Relaxed crystal structures

V48ON30 (R-3), no spin, relaxed in r2SCAN:
{"group": "R-3", "cell": {"a": 9.728, "c": 28.32}, "sites": [["O", "3a", 0, 0, 0], ["V", "18f", 0.1646, -0.0007, 0.1239], ["V", "18f", 0.6608, 0.0006, 0.1257], ["V", "18f", 0.1608, 0.5009, 0.1243], ["V", "18f", 0.6616, 0.4968, 0.1265], ["V", "18f", 0.1641, -0.0004, 0.625], ["V", "18f", 0.6604, -0.0006, 0.6248], ["V", "18f", 0.1599, 0.4989, 0.622], ["V", "18f", 0.6608, 0.4998, 0.6254], ["N", "6c", 0, 0, 0.5797], ["N", "6c", 0, 0, 0.1661], ["N", "6c", 0, 0, 0.6705], ["N", "18f", 0.5, 0.0013, 0.0792], ["N", "18f", 0.5011, 0.0033, 0.5788], ["N", "18f", 0.4994, -0.001, 0.1711], ["N", "18f", 0.4983, -0.0026, 0.671]]}

V48N30F (R-3), no spin, relaxed in r2SCAN:
{"group": "R-3", "cell": {"a": 9.76, "c": 28.293}, "sites": [["F", "3a", 0, 0, 0], ["V", "18f", 0.1647, -0.0012, 0.1235], ["V", "18f", 0.6598, -0.0005, 0.1259], ["V", "18f", 0.1601, 0.5, 0.1243], ["V", "18f", 0.6616, 0.4961, 0.1267], ["V", "18f", 0.1642, -0.0001, 0.6245], ["V", "18f", 0.6586, -0.0009, 0.6247], ["V", "18f", 0.1472, 0.4816, 0.6201], ["V", "18f", 0.6621, 0.4987, 0.6253], ["N", "6c", 0, 0, 0.5792], ["N", "6c", 0, 0, 0.1655], ["N", "6c", 0, 0, 0.6699], ["N", "18f", 0.4986, 0.001, 0.0792], ["N", "18f", 0.5025, 0.0064, 0.578], ["N", "18f", 0.4997, -0.0007, 0.1712], ["N", "18f", 0.4962, -0.0035, 0.6704]]}
